Relaxed surfaces of ScSn2 (P6222)

Miller indices refer to the conventional cell with roughly a = 5.6 Å, c = 8.0 Å. A slab's termination, or an adsorbate's site, needn't be the most stable one. Unless it was free, the lattice is the bulk crystal's, which may come from another functional.

A (10-10) slab (18 Sc and 36 Sn atoms), relaxed in r2SCAN:
54
Lattice="5.5871 0 0 0 15.636 0 0 0 29.4157" pbc="T T F"
Sc 2.794 5.212 8.001
Sn 3.965 2.526 8.409
Sn 1.622 7.898 8.409
Sn 3.882 10.526 8.56
Sn 1.705 15.534 8.56
Sn 0 5.212 8.885
Sn 0 13.03 9.058
Sc 1.281 2.694 9.865
Sc 4.306 7.73 9.865
Sc 1.178 10.426 9.87
Sc 4.409 15.634 9.87
Sn 2.794 13.03 10.404
Sn 2.794 5.212 10.983
Sn 4.214 2.6 11.434
Sn 1.373 7.824 11.434
Sn 1.481 0.045 11.505
Sn 4.106 10.379 11.505
Sc 0 13.03 12.189
Sc 0 5.212 12.262
Sn 4.206 0.006 13.044
Sn 1.381 10.418 13.044
Sn 1.422 2.642 13.091
Sn 4.165 7.782 13.091
Sn 2.794 13.03 13.978
Sn 2.794 5.212 14.067
Sc 1.42 0.036 14.676
Sc 4.213 2.57 14.74
Sc 1.374 7.854 14.74
Sc 4.167 10.388 14.676
Sn 0 13.03 15.348
Sn 0 5.212 15.438
Sn 1.372 10.46 16.325
Sn 4.215 15.6 16.325
Sn 1.413 2.6 16.371
Sn 4.174 7.824 16.371
Sc 2.794 5.212 17.227
Sc 2.794 13.03 17.153
Sn 4.275 2.561 17.911
Sn 1.312 7.863 17.911
Sn 1.42 0.006 17.982
Sn 4.167 10.418 17.982
Sn 0 13.03 18.433
Sn 0 5.212 19.012
Sc 1.616 2.608 19.545
Sc 3.971 7.816 19.545
Sc 1.513 10.512 19.551
Sc 4.074 15.548 19.551
Sn 2.794 5.212 20.358
Sn 2.794 13.03 20.531
Sn 4.498 2.708 20.856
Sn 1.089 7.716 20.856
Sn 1.172 0.08 21.006
Sn 4.415 10.344 21.006
Sc 0 13.03 21.415

A (10-10) slab (9 Sc and 18 Sn atoms), relaxed in r2SCAN with the first 9 atoms held:
27
Lattice="5.5871 0 0 0 7.818 0 0 0 28.602" pbc="T T F"
Sc 0 5.212 12.289
Sn 4.203 0 13.102
Sn 1.384 2.606 13.102
Sn 2.794 5.212 13.916
Sc 1.397 0 14.708
Sc 4.19 2.606 14.708
Sn 0 5.212 15.5
Sn 4.178 0 16.313
Sn 1.409 2.606 16.313
Sc 2.794 5.212 7.968
Sn 1.699 0.1 8.4
Sn 3.888 2.506 8.4
Sn 0 5.212 8.874
Sc 1.222 2.684 9.849
Sc 4.365 7.74 9.849
Sn 2.794 5.212 10.918
Sn 1.419 0.042 11.424
Sn 4.168 2.564 11.424
Sc 2.794 5.212 17.123
Sn 1.346 0.016 17.871
Sn 4.241 2.59 17.871
Sn 0 5.212 18.939
Sc 4.045 0.004 19.518
Sc 1.542 2.602 19.518
Sn 2.794 5.212 20.259
Sn 4.406 2.725 20.828
Sn 1.181 7.699 20.828

A (11-21) slab (12 Sc and 24 Sn atoms), relaxed in r2SCAN with the first 18 atoms held:
36
Lattice="9.6092 0 0 4.7365 8.3608 0 0 0 23.6926" pbc="T T F"
Sn 9.286 0.753 10.104
Sn 7.676 3.532 10.081
Sc 6.045 6.323 10.093
Sn 5.556 1.354 10.531
Sn 3.917 4.167 10.531
Sc 11.909 6.941 10.531
Sn 2.616 0.583 10.981
Sc 10.601 3.378 10.969
Sn 8.977 6.174 10.958
Sc 7.669 1.669 12.723
Sn 6.037 4.46 12.735
Sn 4.428 7.239 12.711
Sc 3.924 2.287 13.162
Sn 11.917 5.061 13.162
Sn 10.278 7.874 13.162
Sn 0.992 1.52 13.588
Sn 8.977 4.29 13.612
Sc 7.353 7.085 13.6
Sn 7.558 5.352 7.546
Sn 5.402 8.172 7.516
Sc 9.235 2.645 7.628
Sn 3.985 5.586 7.831
Sn 7.029 0.537 7.916
Sc 5.598 3.128 7.942
Sn 2.639 2.304 8.348
Sn 10.615 5.207 8.414
Sc 8.939 7.971 8.409
Sn 6.071 2.559 15.279
Sc 4.492 5.379 15.283
Sn 12.528 8.068 15.345
Sn 2.293 3.377 15.776
Sc 10.353 5.9 15.751
Sn 4.272 0.153 15.862
Sc 8.98 2.496 16.065
Sn 7.452 5.29 16.147
Sn 1.324 0.195 16.177

A (10-11) slab (9 Sc and 18 Sn atoms), relaxed in r2SCAN:
27
Lattice="5.5871 0 0 2.7935 9.1942 0 0 0 27.2306" pbc="T T F"
Sn 4.105 7.34 7.619
Sn 5.656 4.863 8.113
Sc 6.941 7.833 8.811
Sn 4.129 1.675 8.876
Sc 2.841 4.521 9.389
Sc 1.368 0.894 10.021
Sn 4.269 7.045 10.43
Sn 5.57 3.523 10.836
Sn 7.028 6.232 11.522
Sn 4.18 0.076 11.554
Sn 2.759 2.736 12.107
Sc 4.199 5.344 12.94
Sn 4.191 8.467 13.024
Sc 5.569 1.886 13.615
Sn 1.397 4.498 14.206
Sc 6.993 7.622 14.291
Sn 2.759 1.035 15.124
Sn 4.18 3.695 15.676
Sn 4.235 6.734 15.709
Sn 5.57 0.248 16.394
Sn 7.063 5.92 16.8
Sc 1.368 2.877 17.21
Sc 5.635 8.445 17.842
Sn 4.129 2.096 18.354
Sc 4.147 5.132 18.42
Sn 2.862 8.102 19.118
Sn 6.899 5.626 19.612

A (11-20) slab (24 Sc and 48 Sn atoms), relaxed in r2SCAN with the first 30 atoms held:
72
Lattice="7.818 0 0 0 19.3542 0 0 0 26.0742" pbc="T T F"
Sc 5.212 2.419 11.64
Sn 2.606 4.025 11.628
Sn 5.212 5.652 11.628
Sc 2.606 7.258 11.64
Sc 5.212 12.096 11.64
Sn 2.606 13.702 11.628
Sn 5.212 15.329 11.628
Sc 2.606 16.935 11.64
Sn 2.606 0.814 11.653
Sn 5.212 8.863 11.653
Sn 2.606 10.491 11.653
Sn 5.212 18.541 11.653
Sc 0 0 13.037
Sn 0 3.211 13.037
Sn 0 6.466 13.037
Sc 0 9.677 13.037
Sn 0 12.888 13.037
Sn 0 16.143 13.037
Sn 5.212 0.814 14.421
Sc 2.606 2.419 14.434
Sn 5.212 4.025 14.446
Sn 2.606 5.652 14.446
Sc 5.212 7.258 14.434
Sn 2.606 8.863 14.421
Sn 5.212 10.491 14.421
Sc 2.606 12.096 14.434
Sn 5.212 13.702 14.446
Sn 2.606 15.329 14.446
Sc 5.212 16.935 14.434
Sn 2.606 18.541 14.421
Sc 0 0 7.582
Sn 7.643 2.922 7.687
Sn 0.175 16.432 7.687
Sn 5.209 0.822 8.686
Sn 2.609 18.532 8.686
Sc 2.556 2.419 8.935
Sn 5.099 4.091 8.946
Sn 2.365 5.789 8.872
Sn 5.454 13.566 8.872
Sn 2.719 15.264 8.946
Sc 5.262 16.935 8.935
Sc 4.958 7.245 8.99
Sn 2.348 9.118 9.001
Sn 5.47 10.236 9.001
Sc 2.86 12.109 8.99
Sn 7.769 7.689 9.958
Sn 0.049 11.665 9.958
Sc 7.756 4.72 10.206
Sc 0.062 14.634 10.206
Sn 7.763 1.548 10.279
Sn 0.055 17.806 10.279
Sn 7.763 8.129 15.795
Sn 0.055 11.225 15.795
Sc 7.756 4.957 15.868
Sc 0.062 14.397 15.868
Sn 7.769 1.988 16.116
Sn 0.049 17.367 16.116
Sn 2.348 0.559 17.073
Sc 4.958 2.432 17.084
Sn 5.099 5.587 17.128
Sc 2.556 7.258 17.139
Sc 5.262 12.096 17.139
Sn 2.719 13.768 17.128
Sc 2.86 16.923 17.084
Sn 5.47 18.795 17.073
Sn 2.365 3.889 17.202
Sn 5.454 15.466 17.202
Sn 5.209 8.855 17.388
Sn 2.609 10.499 17.388
Sn 7.643 6.755 18.387
Sn 0.175 12.599 18.387
Sc 0 9.677 18.492

A (21-31) slab (18 Sc and 36 Sn atoms), relaxed in r2SCAN with the first 21 atoms held:
54
Lattice="9.6092 0 0 1.488 12.3513 0 0 0 25.2742" pbc="T T F"
Sn 2.293 9.738 10.701
Sn 7.353 11.79 10.691
Sn 7.661 6.313 11.011
Sn 3.932 6.991 11.3
Sc 8.977 9.062 11.298
Sc 9.293 3.583 11.594
Sc 5.549 4.28 11.891
Sn 0.992 6.333 11.905
Sn 1.315 0.854 12.177
Sn 7.165 1.569 12.482
Sn 2.616 3.621 12.471
Sn 4.413 10.495 12.792
Sc 4.24 0.893 13.078
Sn 10.292 11.173 13.081
Sc 6.045 7.765 13.375
Sc 2.3 8.462 13.672
Sn 7.353 10.515 13.685
Sn 7.676 5.036 13.958
Sn 3.917 5.752 14.263
Sn 8.977 7.804 14.252
Sn 9.286 2.326 14.573
Sn 5.819 10.281 7.467
Sc 5.795 0.493 7.942
Sn 2.304 10.569 7.887
Sc 7.536 7.694 8.212
Sc 3.96 8.171 8.412
Sn 8.888 10.328 8.394
Sn 8.7 4.965 8.622
Sn 5.387 5.624 8.899
Sn 0.994 7.581 8.857
Sn 7.485 2.444 9.304
Sn 1.266 2.157 9.396
Sc 2.564 4.911 9.586
Sc 4.414 11.82 9.756
Sn 4.379 2.231 9.958
Sc 10.359 12.325 10.09
Sn 6.015 9.122 10.41
Sn 5.547 3.024 14.831
Sc 0.985 5.067 14.823
Sc 2.816 11.919 15.12
Sc 7.157 0.337 15.543
Sn 4.442 9.163 15.668
Sn 2.613 2.209 15.88
Sn 10.173 10.087 15.965
Sn 5.793 11.896 16.041
Sn 6.147 6.391 16.323
Sc 7.356 9.194 16.484
Sn 2.582 7.002 16.696
Sc 7.797 3.822 16.872
Sn 9.227 6.862 17.092
Sc 3.985 4.473 17.226
Sn 9.526 1.315 17.293
Sn 5.501 1.97 17.575
Sn 1.081 4.177 17.889

A (22-43) slab (27 Sc and 54 Sn atoms), relaxed in r2SCAN:
81
Lattice="9.6771 0 0 4.8386 17.7404 0 0 0 24.771" pbc="T T F"
Sn 7.815 6.872 7.304
Sn 10.361 3.364 7.438
Sn 1.9 6.3 7.444
Sc 4.87 6.931 7.537
Sn 10.041 8.96 7.508
Sn 3.99 9.798 7.473
Sn 4.149 3.833 7.626
Sc 7.334 4.077 7.62
Sc 7.129 9.768 7.681
Sn 0.611 0.168 8.589
Sn 8.958 12.019 8.575
Sn 6.707 14.953 8.608
Sc 9.747 15.024 8.674
Sn 12.741 15.015 8.729
Sn 4.204 0.21 8.762
Sc 7.282 0.251 8.81
Sn 5.644 12.061 8.839
Sc 12.117 12.082 8.805
Sc 2.486 2.557 9.849
Sc 9.683 5.628 9.832
Sc 2.357 8.509 9.802
Sn 5.776 2.629 9.877
Sn 8.946 2.654 9.914
Sn 6.535 5.738 9.934
Sn 5.439 8.663 9.937
Sn 3.25 5.567 9.967
Sn 8.779 8.484 10.109
Sn 8.096 13.726 10.985
Sn 13.783 16.732 11.041
Sc 7.248 16.79 10.972
Sn 10.455 10.812 11.142
Sc 4.822 13.796 11.107
Sc 7.276 10.823 11.182
Sn 11.28 13.782 11.181
Sn 10.473 16.71 11.177
Sn 3.867 10.841 11.313
Sn 4.039 1.316 12.317
Sc 7.277 1.304 12.308
Sn 0.89 1.302 12.381
Sn 1.653 4.249 12.388
Sc 4.935 4.247 12.379
Sn 8.168 4.246 12.381
Sn 10.558 7.199 12.395
Sn 4.033 7.176 12.457
Sc 7.276 7.194 12.459
Sn 8.712 15.398 13.464
Sn 5.629 9.527 13.596
Sn 6.451 12.451 13.593
Sn 5.617 15.422 13.636
Sc 12.117 15.414 13.589
Sn 8.936 9.508 13.724
Sc 9.66 12.442 13.671
Sc 12.084 9.447 13.804
Sn 12.944 12.515 13.793
Sn 8.782 0.016 14.656
Sn 6.529 2.762 14.831
Sn 3.264 2.944 14.801
Sn 8.937 5.845 14.843
Sn 10.29 17.578 14.834
Sc 9.683 2.874 14.943
Sc 2.478 5.946 14.93
Sn 5.773 5.866 14.878
Sc 7.205 17.736 14.96
Sn 10.497 14.175 15.943
Sc 7.276 8.247 15.96
Sn 4.198 8.28 16.017
Sc 7.29 14.153 15.967
Sc 4.911 11.212 16.103
Sn 7.902 11.219 16.053
Sn 10.278 8.341 16.181
Sn 11.548 11.282 16.167
Sn 4.132 14.225 16.198
Sc 7.323 4.427 17.148
Sc 11.976 16.474 17.091
Sc 4.871 1.579 17.232
Sn 4.157 4.698 17.151
Sn 1.906 2.236 17.321
Sn 10.334 5.172 17.331
Sn 8.832 16.452 17.29
Sn 5.215 17.304 17.254
Sn 7.816 1.634 17.46

A (20-21) slab (15 Sc and 30 Sn atoms), relaxed in r2SCAN with the first 15 atoms held:
45
Lattice="5.5871 0 0 2.7935 16.3676 0 0 0 25.6854" pbc="T T F"
Sn 4.203 8.768 11.295
Sn 2.794 11.498 11.288
Sc 4.19 14.222 11.302
Sc 4.19 0.344 12.072
Sn 2.794 3.068 12.086
Sn 4.203 5.798 12.079
Sn 6.971 8.287 12.85
Sc 5.587 11.017 12.843
Sn 6.971 13.747 12.836
Sn 5.587 2.599 13.599
Sc 1.397 5.323 13.613
Sn 4.203 16.237 13.606
Sc 4.19 7.813 14.383
Sn 2.794 10.536 14.397
Sn 4.203 13.266 14.39
Sn 5.396 4.188 7.409
Sc 1.482 1.745 7.647
Sn 1.468 6.803 7.776
Sn 3.698 15.248 7.88
Sn 4.014 9.689 8.374
Sc 2.818 12.463 8.458
Sn 4.255 1.217 8.591
Sn 2.732 4.109 8.896
Sc 4.268 6.753 8.975
Sn 5.618 12.05 9.634
Sc 6.889 9.268 9.693
Sn 7.094 14.738 9.864
Sn 1.198 0.706 10.438
Sc 5.565 3.501 10.506
Sn 1.439 6.279 10.655
Sn 7.026 15.756 15.031
Sc 2.772 2.166 15.179
Sn 3.991 4.961 15.248
Sn 1.507 7.297 15.821
Sc 6.889 12.767 15.992
Sn 5.618 9.984 16.051
Sc 4.268 15.282 16.711
Sn 5.526 1.558 16.789
Sn 1.461 4.45 17.094
Sc 2.818 9.572 17.227
Sn 4.014 12.346 17.311
Sn 3.698 6.787 17.806
Sn 7.055 15.232 17.909
Sc 4.275 3.922 18.039
Sn 2.602 1.479 18.276

A (21-30) slab (18 Sc and 36 Sn atoms), relaxed in r2SCAN with the first 21 atoms held:
54
Lattice="7.818 0 0 0 14.782 0 0 0 26.1638" pbc="T T F"
Sn 5.212 1.589 11.091
Sn 0 8.96 11.108
Sn 2.606 14.772 11.399
Sc 0 5.807 11.714
Sc 5.212 13.198 11.714
Sn 2.606 11.624 12.03
Sn 0 2.654 12.321
Sn 5.212 10.026 12.338
Sc 2.606 8.447 12.629
Sn 5.212 6.868 12.92
Sn 0 14.24 12.936
Sn 2.606 5.27 13.227
Sc 5.212 3.696 13.543
Sc 0 11.087 13.543
Sn 2.606 2.121 13.859
Sn 5.212 0.523 14.167
Sn 0 7.933 14.15
Sc 2.606 13.726 14.458
Sn 5.212 12.147 14.749
Sn 0 4.737 14.765
Sn 2.606 10.549 15.056
Sn 7.638 12.709 7.709
Sc 5.189 2.587 8.34
Sc 7.688 9.759 8.258
Sn 2.55 1.232 8.442
Sn 7.53 6.594 8.665
Sn 5.182 14.287 8.71
Sc 2.558 12.794 9.042
Sn 0.053 3.534 9.185
Sn 5.174 11.067 9.161
Sn 2.539 9.614 9.477
Sc 7.808 0.437 9.787
Sc 5.186 8.015 9.959
Sn 2.472 6.605 10.174
Sn 5.235 4.888 10.274
Sn 7.774 12.119 10.556
Sc 2.649 3.227 10.78
Sc 7.791 1.679 15.407
Sc 5.273 9.004 15.388
Sn 2.645 7.373 15.479
Sn 7.805 13.577 16.138
Sc 2.583 4.176 16.295
Sn 5.27 5.762 16.317
Sn 5.123 2.52 16.5
Sn 0.122 9.808 16.809
Sn 2.427 0.911 16.901
Sc 5.019 14.231 17.053
Sc 0.132 6.861 17.224
Sn 2.403 12.417 17.401
Sn 7.622 3.925 17.59
Sn 5.521 11.311 17.626
Sc 2.893 9.473 17.915
Sn 2.934 6.486 18.26
Sn 5.568 8.22 18.421
